Relaxed structures: GaAs0.5Sb0.5/Al0.9375Ga0.0625As0.25Sb0.75 on InP(001)

Each layer is strained to the substrate's lattice, and an alloy is one quasirandom cell.

Bulk Al0.9375Ga0.0625As0.25Sb0.75, strained in its (001) plane (15 Al, 4 As, 1 Ga and 12 Sb atoms), relaxed in r2SCAN+rVV10:
32
Lattice="8.3226 0 0 0 8.3226 0 0 0 12.3544" pbc="T T T"
Al 0.027 4.052 0.644
Al 0.109 0.098 0.737
Al 4.148 4.161 0.745
Al 4.042 0.007 0.838
As 2.049 0.019 2.278
Sb 6.261 0.016 2.285
Sb 6.272 4.147 2.289
Sb 2.059 4.151 2.298
Al 2.076 1.975 3.77
Al 2.061 6.356 3.752
Al 6.238 2.077 3.915
Al 6.254 6.248 3.894
Sb 0.053 2.066 5.434
Sb 4.099 2.069 5.437
Sb 0.054 6.258 5.436
Sb 4.102 6.259 5.44
Al 0.112 0.002 7.04
Ga 4.065 0.019 7.048
Al 4.029 4.147 7.047
Al 0.121 4.16 7.02
As 2.071 0.019 8.523
Sb 6.251 0.023 8.509
As 2.059 4.138 8.534
Sb 6.253 4.133 8.517
Al 2.072 6.245 9.862
Al 2 2.073 9.956
Al 6.237 6.255 10.062
Al 6.354 2.06 10.156
As 0.074 2.051 11.546
Sb 4.118 2.057 11.55
Sb 0.056 6.261 11.554
Sb 4.094 6.269 11.554

A superlattice of the two layers (23 Al, 19 As, 25 Ga and 29 Sb atoms), relaxed in r2SCAN:
96
Lattice="8.3226 0 0 0 8.3226 0 0 0 36.1404" pbc="T T T"
Ga 8.261 4.139 0.755
Ga 4.232 4.18 0.77
Ga 8.313 0.024 0.87
Ga 4.168 8.309 0.877
As 2.067 0.013 2.25
As 6.25 0.006 2.245
As 6.257 4.151 2.197
Sb 2.073 4.159 2.272
Ga 6.245 2.08 3.629
Ga 6.308 6.236 3.579
Ga 2.081 1.975 3.741
Ga 1.99 6.359 3.699
As 4.196 2.037 5.072
As 8.29 2.052 5.061
Sb 4.186 6.263 5.132
As 8.275 6.276 5.072
Ga 8.313 4.159 6.397
Ga 8.226 0.01 6.497
Ga 4.162 4.025 6.513
Ga 4.273 0.115 6.614
Sb 2.053 0.038 8.044
As 6.286 0.05 8.023
Sb 2.041 4.116 8.034
Sb 6.275 4.131 8.033
Ga 6.247 6.365 9.437
Ga 6.347 1.977 9.557
Ga 2.084 6.235 9.56
Ga 1.96 2.079 9.68
As 8.273 2.041 11.091
Sb 4.195 2.052 11.088
Sb 4.208 6.276 11.083
Sb 8.283 6.265 11.074
Ga 8.2 4.049 12.508
Ga 8.319 0.096 12.604
Ga 4.308 4.161 12.619
Ga 4.16 0.006 12.714
As 2.041 0.041 14.036
As 6.279 0.028 14.03
Sb 2.055 4.138 13.981
As 6.293 4.126 14.076
Ga 1.962 6.331 15.417
Ga 6.353 6.272 15.387
Ga 2.076 2.011 15.522
Ga 6.255 2.04 15.487
Sb 4.162 6.272 16.85
As 0.001 2.046 16.907
As 4.165 2.031 16.885
As 8.318 6.28 16.894
Al 8.317 4.164 18.211
Al 0.055 0.002 18.33
Al 4.172 4.052 18.272
Al 4.093 0.09 18.401
As 2.059 0.013 19.806
Sb 2.069 4.156 19.821
Sb 6.252 0.011 19.914
Sb 6.257 4.153 19.87
Al 2.052 1.975 21.304
Al 2.095 6.356 21.297
Al 6.257 2.091 21.504
Al 6.225 6.235 21.492
Sb 0.066 2.069 23.015
Sb 4.085 2.075 22.983
Sb 0.068 6.254 22.979
Sb 4.09 6.256 23.038
Ga 4.059 0.033 24.617
Al 4.025 4.136 24.622
Al 0.126 4.169 24.588
Al 0.112 8.315 24.605
As 2.067 0.02 26.094
Sb 6.251 0.024 26.083
As 2.057 4.138 26.106
Sb 6.254 4.134 26.09
Al 2.072 6.244 27.43
Al 2 2.076 27.527
Al 6.235 6.255 27.642
Al 6.356 2.062 27.736
As 0.083 2.055 29.121
Sb 4.11 2.064 29.13
Sb 0.065 6.258 29.131
Sb 4.083 6.264 29.129
Al 0.041 4.049 30.583
Al 0.133 0.101 30.663
Al 4.132 4.165 30.69
Al 4.018 0.004 30.763
As 2.05 0.023 32.25
Sb 6.261 0.017 32.153
Sb 6.275 4.147 32.206
Sb 2.055 4.151 32.276
Al 2.05 6.358 33.741
Al 2.088 1.975 33.766
Al 6.225 2.053 33.797
Al 6.276 6.274 33.772
Sb 4.162 6.284 35.343
Sb 4.155 2.046 35.401
Sb 8.32 2.039 35.357
Sb 0.003 6.283 35.401
